Relaxed surfaces of CdLaYSe4 (Imma)

Miller indices refer to the conventional cell with roughly a = 8.3 Å, b = 8.5 Å, c = 11.9 Å. A slab's termination, or an adsorbate's site, needn't be the most stable one. Unless it was free, the lattice is the bulk crystal's, which may come from another functional.

A (110) slab (8 Cd, 8 La, 32 Se and 8 Y atoms), relaxed in r2SCAN+rVV10 with the first 26 atoms held:
56
Lattice="8.4261 0 0 0.0185 16.8522 0 0 0 27.5484" pbc="T T F"
Se 2.032 2.17 12.188
Se 2.041 10.596 12.188
Se 6.406 2.203 12.295
Y 0.005 4.213 12.286
La 4.218 4.213 12.286
Se 2.03 6.223 12.276
Se 6.415 10.63 12.295
Y 0.014 12.639 12.286
La 4.227 12.639 12.286
Se 2.039 14.649 12.276
Se 6.404 6.256 12.383
Se 6.413 14.682 12.383
Cd 2.143 8.421 13.774
Cd 2.152 16.847 13.774
Se 8.399 4.258 15.165
Se 8.409 12.684 15.165
La 6.354 2.075 15.263
Se 4.347 4.265 15.253
Y 6.358 6.288 15.263
Se 8.37 8.311 15.272
La 6.363 10.501 15.263
Se 4.356 12.691 15.253
Y 6.368 14.714 15.263
Se 8.38 16.737 15.272
Se 4.318 8.317 15.361
Se 4.327 16.743 15.361
Se 8.13 0.406 8.996
Se 0.151 8.497 9.046
Se 3.943 0.072 9.135
Se 4.141 3.992 9.251
Se 4.114 8.613 9.264
Se 3.864 12.712 9.327
Se 0.188 4.243 9.413
La 2.19 6.527 9.364
La 1.872 14.763 9.371
Y 2.032 2.038 9.486
Cd 6.469 2.634 9.477
Y 2.036 10.586 9.469
Se 0.016 12.571 9.488
Cd 6.421 8.542 10.579
Cd 6.118 16.492 10.579
Cd 1.913 4.145 16.864
Cd 2.165 12.618 16.9
Se 6.379 6.272 18.125
Y 4.325 8.368 18.08
Se 6.346 14.953 18.074
Y 4.214 16.707 18.068
Cd 4.689 4.199 18.184
La 0.252 8.227 18.156
Se 6.464 10.081 18.236
Se 2.296 10.267 18.246
La 0.148 16.811 18.191
Se 6.189 1.988 18.279
Se 2.321 2.02 18.381
Se 2.21 14.812 18.442
Se 2.545 6.101 18.574

A (011) slab (8 Cd, 8 La, 32 Se and 8 Y atoms), relaxed in r2SCAN+rVV10:
56
Lattice="8.4261 0 0 0.1371 14.5144 0 0 0 29.4665" pbc="T T F"
La 7.008 13.286 8.219
Se 2.292 3.795 9.276
Se 4.761 14.434 9.405
Se 4.108 7.298 9.478
Se 0.309 7.413 9.453
Se 6.292 3.496 9.701
Se 6.693 10.976 9.667
Se 2.148 10.954 9.843
Se 0.392 14.512 9.914
Cd 6.408 8.074 10.185
Cd 2.621 1.539 10.376
La 0.115 4.888 10.938
Y 4.249 4.927 10.964
Y 2.216 8.475 11.199
Y 6.444 1.277 11.328
La 4.382 12.041 11.303
Y 0.259 12.017 11.569
Se 4.146 2.374 12.696
Se 6.333 6.104 12.72
Se 2.252 6.037 12.763
Se 8.384 2.513 12.927
Se 6.543 13.379 12.908
Se 4.317 9.601 12.959
Se 0.243 9.638 13.084
Se 2.304 13.187 13.129
Cd 2.023 1.203 13.958
Cd 6.452 8.415 14.093
La 6.203 3.806 14.567
La 2.361 10.708 14.9
Cd 2.111 6.099 15.374
Cd 6.54 13.311 15.508
Se 6.26 1.327 16.337
Se 8.32 4.876 16.383
Se 4.246 4.913 16.507
Se 0.179 12.001 16.539
Se 2.021 1.136 16.559
Se 2.23 8.411 16.746
Se 6.311 8.478 16.704
Se 4.417 12.141 16.771
Y 8.305 2.498 17.897
Y 2.119 13.237 18.138
La 4.181 2.474 18.163
Y 6.348 6.04 18.268
Y 4.315 9.588 18.502
La 8.448 9.626 18.528
Cd 5.942 12.976 19.09
Cd 2.155 6.44 19.281
Se 8.171 0.003 19.553
Se 6.415 3.56 19.623
Se 1.87 3.539 19.8
Se 2.272 11.018 19.766
Se 8.254 7.101 20.013
Se 4.455 7.216 19.988
Se 3.802 0.081 20.062
Se 6.272 10.719 20.19
La 1.555 1.228 21.248

A (110) slab (4 Cd, 4 La, 16 Se and 4 Y atoms), relaxed in r2SCAN+rVV10 with the first 14 atoms held:
28
Lattice="8.4261 0 0 -0.0092 8.4261 0 0 0 26.1577" pbc="T T F"
Se 4.159 8.395 10.797
Se 4.157 4.342 10.885
Y 2.132 6.352 10.895
La 6.345 6.352 10.895
Se 0.106 8.361 10.904
Se 0.104 4.308 10.993
Cd 4.27 2.144 12.383
Se 2.1 6.306 13.774
La 0.064 0.064 13.872
Se 2.071 2.254 13.882
Y 0.059 4.277 13.872
Se 6.474 6.3 13.862
Se 6.445 2.248 13.97
Cd 4.275 6.41 15.361
Se 2.214 2.028 7.65
Se 6.134 2.065 7.92
La 4.151 4.218 7.923
Se 6.106 6.436 8.03
Y 4.171 0.048 8.066
Se 2.215 6.428 8.147
Cd 0.039 2.028 9.062
Cd 7.18 6.43 16.602
La 2.38 2.24 16.731
Y 6.335 2.233 16.658
Se 0.036 4.154 16.849
Se 4.458 0.162 16.973
Se 0.008 0.295 16.982
Se 4.476 4.293 17.078

A (001) slab (8 Cd, 8 La, 32 Se and 8 Y atoms), relaxed in r2SCAN+rVV10 with the first 26 atoms held:
56
Lattice="8.4852 0 0 0 16.7146 0 0 0 27.5629" pbc="T T F"
Se 4.382 0 12.297
Se 8.346 0 12.297
Y 6.364 2.089 12.306
Se 4.382 4.179 12.316
Se 8.346 4.179 12.316
Y 6.364 6.268 12.306
Se 4.382 8.357 12.297
Se 8.346 8.357 12.297
Y 6.364 10.447 12.306
Se 4.382 12.536 12.316
Se 8.346 12.536 12.316
Y 6.364 14.625 12.306
Cd 2.121 4.179 13.781
Cd 2.121 12.536 13.781
Se 6.364 2.076 15.159
Se 6.364 6.281 15.159
Se 6.364 10.433 15.159
Se 6.364 14.639 15.159
La 0 0 15.287
La 4.243 0 15.287
La 0 8.357 15.287
La 4.243 8.357 15.287
Se 2.121 2.076 15.415
Se 2.121 6.281 15.415
Se 2.121 10.433 15.415
Se 2.121 14.639 15.415
Se 2.121 6.392 8.968
Se 2.121 10.323 8.968
Se 2.121 2.22 9.23
Se 2.121 14.494 9.23
Se 6.364 2.41 9.372
La 0.128 4.397 9.434
La 4.114 4.397 9.434
La 0.128 12.318 9.434
La 4.114 12.318 9.434
Se 6.364 14.304 9.372
Cd 6.364 0 9.514
Se 6.364 6.189 9.507
Se 6.364 10.526 9.507
Cd 2.121 0 10.584
Cd 2.121 8.357 10.754
Cd 6.364 4.363 17.007
Cd 6.364 12.351 17.007
Y 2.121 2.446 18.117
Y 2.121 14.269 18.117
Y 2.121 6.335 18.156
Se 0.216 8.357 18.237
Se 4.027 8.357 18.237
Y 2.121 10.379 18.156
Cd 6.364 0 18.334
Se 0.365 0 18.377
Se 3.877 0 18.377
Se 0.121 4.227 18.454
Se 4.122 4.227 18.454
Se 0.121 12.487 18.454
Se 4.122 12.487 18.454

A (121) slab (6 Cd, 6 La, 24 Se and 6 Y atoms), relaxed in r2SCAN+rVV10 with the first 18 atoms held:
42
Lattice="8.4261 0 0 -4.1353 13.9136 0 0 0 26.3807" pbc="T T F"
Se -0.027 5.081 11.349
Se 4.347 5.124 11.426
Se -2.115 11.918 11.503
Se 2.259 11.994 11.586
Cd 2.133 0.632 11.916
La 6.354 3.149 12.372
La 0.073 10.106 12.372
Y 4.286 10.106 12.372
Cd 2.148 5.666 12.827
Se -2.113 8.217 13.158
Se 2.261 8.294 13.24
Se -0.065 1.174 13.318
Se 4.308 1.217 13.395
Y 2.214 13.255 14.175
Se 0.202 11.422 15.032
Se 4.255 11.379 14.955
Se 6.302 4.302 15.109
Se 2.25 4.379 15.192
Se 4.307 12.549 7.487
Se 2.02 5.426 7.622
Se 6.397 5.536 8.121
La 4.149 3.783 8.829
La -2.375 10.868 8.785
Y 0.062 3.843 8.912
Cd 2.006 7.5 9.112
Se 6.425 1.959 9.548
Se -0.153 8.934 9.549
Se 2.007 1.891 9.574
Cd 3.288 13.447 9.62
Se 4.26 8.811 9.768
Y 6.361 6.947 10.531
Cd -2.024 12.734 15.529
Cd -1.83 6.926 15.645
La 0.088 2.408 16.038
La 2.221 9.409 16.02
Y 4.271 2.468 16.191
Se 6.354 0.621 16.648
Se 0.406 7.393 17.048
Se 4.487 7.872 16.956
Se 2.225 0.745 17.111
Y 2.731 5.845 17.427
Se 3.767 3.715 18.564

A (001) slab (8 Cd, 8 La, 32 Se and 8 Y atoms), relaxed in r2SCAN+rVV10:
56
Lattice="8.3573 0 0 0 16.9705 0 0 0 27.5823" pbc="T T F"
Se 0 0.207 7.593
Se 0 4.036 7.593
Se 4.179 0.244 7.88
Se 4.179 3.998 7.88
Y 2.071 2.121 8.035
Y 6.286 2.121 8.035
Cd 0 5.31 9.776
Cd 0 15.903 9.776
Se 2.131 10.607 10.606
Se 6.227 10.607 10.606
La 4.179 4.29 10.748
La 4.179 16.923 10.748
Se 2.077 2.121 10.822
Se 6.281 2.121 10.822
Se 2.092 6.421 10.932
Se 6.265 6.421 10.932
La 4.179 8.587 10.874
La 4.179 12.626 10.874
Se 2.092 14.792 10.932
Se 6.265 14.792 10.932
Cd 0 10.607 12.163
Cd 0 2.121 12.491
Se 0 4.42 13.793
Se 4.179 4.42 13.789
Y 2.089 6.388 13.791
Y 6.268 6.388 13.791
Se 0 8.372 13.814
Se 4.179 8.372 13.769
Se 0 12.841 13.814
Se 4.179 12.841 13.769
Y 2.089 14.825 13.791
Y 6.268 14.825 13.791
Se 0 16.793 13.793
Se 4.179 16.793 13.789
Cd 4.179 2.121 15.091
Cd 4.179 10.607 15.419
Se 2.086 6.421 16.65
Se 6.271 6.421 16.65
Se 2.086 14.792 16.65
Se 6.271 14.792 16.65
La 0 8.587 16.708
La 0 12.626 16.708
Se 2.102 2.121 16.76
Se 6.255 2.121 16.76
La 0 4.29 16.834
La 0 16.923 16.834
Se 2.048 10.607 16.977
Se 6.309 10.607 16.977
Cd 4.179 5.31 17.806
Cd 4.179 15.903 17.806
Y 2.108 2.121 19.548
Y 6.25 2.121 19.548
Se 0 0.244 19.703
Se 0 3.998 19.703
Se 4.179 0.207 19.99
Se 4.179 4.036 19.99
